Relaxed crystal structures

Na2(BF4)F (I-42m), relaxed in r2SCAN:
{"group": "I-42m", "cell": {"a": 4.42, "c": 21.298}, "sites": [["Na", "8h", 0, 0.5, 0.0636], ["B", "4e", 0, 0, 0.1737], ["F", "2a", 0, 0, 0], ["F", "2b", 0, 0, 0.5], ["F", "8i", 0.1831, 0.1831, 0.1286], ["F", "8i", 0.1864, 0.1864, -0.2044]]}

Na2(BF4)F (P2/c), relaxed in r2SCAN:
{"group": "P2/c", "cell": {"a": 4.169, "b": 8.514, "c": 6.39, "beta": 82.57}, "sites": [["Na", "2f", 0.5, 0.099, 0.25], ["Na", "2e", 0, -0.2861, 0.25], ["B", "2e", 0, 0.364, 0.25], ["F", "2f", 0.5, -0.1472, 0.25], ["F", "4g", 0.1307, 0.2603, 0.3936], ["F", "4g", 0.2358, 0.4546, 0.1396]]}

Na2AsF5 (P-1), relaxed in r2SCAN:
{"group": "P-1", "cell": {"a": 4.574, "b": 4.571, "c": 11.451, "alpha": 96.92, "beta": 84.83, "gamma": 90.89}, "sites": [["Na", "2i", 0.7284, 0.0295, 0.1004], ["Na", "2i", 0.2263, 0.5317, 0.1048], ["As", "2i", 0.2037, 0.1234, 0.3422], ["F", "2i", 0.7296, 0.5276, 0.0923], ["F", "2i", 0.224, 0.0333, 0.1143], ["F", "2i", 0.584, 0.0958, 0.3045], ["F", "2i", 0.1932, 0.487, 0.3077], ["F", "2i", 0.2488, 0.2389, 0.4902]]}
